Relaxed surfaces of YBi2IO4 (P4/mmm)

Miller indices refer to the conventional cell with roughly a = 3.9 Å, c = 9.6 Å. A slab's termination, or an adsorbate's site, needn't be the most stable one. Unless it was free, the lattice is the bulk crystal's, which may come from another functional.

A (001) slab (8 Bi, 4 I, 16 O and 4 Y atoms), relaxed in r2SCAN+rVV10:
32
Lattice="5.5131 0 0 0 5.5131 0 0 0 34.4292" pbc="T T F"
I 0 0 7.785
Bi 2.757 0 9.967
Bi 0 2.757 9.967
O 1.39 1.39 11.063
O 4.123 1.39 11.063
O 1.39 4.123 11.063
O 4.123 4.123 11.063
Y 0 0 12.422
Y 2.757 2.757 12.441
O 1.376 1.376 13.8
O 4.138 1.376 13.8
O 1.376 4.138 13.8
O 4.138 4.138 13.8
Bi 2.757 0 14.892
Bi 0 2.757 14.892
I 0 0 17.22
I 2.757 2.757 17.209
Bi 2.757 0 19.537
Bi 0 2.757 19.537
O 1.381 1.381 20.629
O 4.132 1.381 20.629
O 1.381 4.132 20.629
O 4.132 4.132 20.629
Y 0 0 21.988
Y 2.757 2.757 22.007
O 1.366 1.366 23.366
O 4.147 1.366 23.366
O 1.366 4.147 23.366
O 4.147 4.147 23.366
Bi 2.757 0 24.463
Bi 0 2.757 24.463
I 2.757 2.757 26.644

A (001) slab (12 Bi, 6 I, 24 O and 6 Y atoms), relaxed in r2SCAN+rVV10 with the first 18 atoms held:
48
Lattice="5.5131 0 0 0 5.5131 0 0 0 43.9938" pbc="T T F"
I 0 0 17.215
I 2.757 2.757 17.215
Bi 2.757 0 19.538
Bi 0 2.757 19.538
O 1.378 1.378 20.629
O 4.135 1.378 20.629
O 1.378 4.135 20.629
O 4.135 4.135 20.629
Y 0 0 21.997
Y 2.757 2.757 21.997
O 1.378 1.378 23.365
O 4.135 1.378 23.365
O 1.378 4.135 23.365
O 4.135 4.135 23.365
Bi 2.757 0 24.456
Bi 0 2.757 24.456
I 0 0 26.779
I 2.757 2.757 26.779
I 0 0 7.785
Bi 2.757 0 9.967
Bi 0 2.757 9.967
O 1.39 1.39 11.063
O 4.123 1.39 11.063
O 1.39 4.123 11.063
O 4.123 4.123 11.063
Y 0 0 12.422
Y 2.757 2.757 12.441
O 1.376 1.376 13.8
O 4.138 1.376 13.8
O 1.376 4.138 13.8
O 4.138 4.138 13.8
Bi 2.757 0 14.892
Bi 0 2.757 14.892
Bi 2.757 0 29.102
Bi 0 2.757 29.102
O 1.381 1.381 30.194
O 4.132 1.381 30.194
O 1.381 4.132 30.194
O 4.132 4.132 30.194
Y 0 0 31.552
Y 2.757 2.757 31.572
O 1.366 1.366 32.931
O 4.147 1.366 32.931
O 1.366 4.147 32.931
O 4.147 4.147 32.931
Bi 2.757 0 34.027
Bi 0 2.757 34.027
I 2.757 2.757 36.209
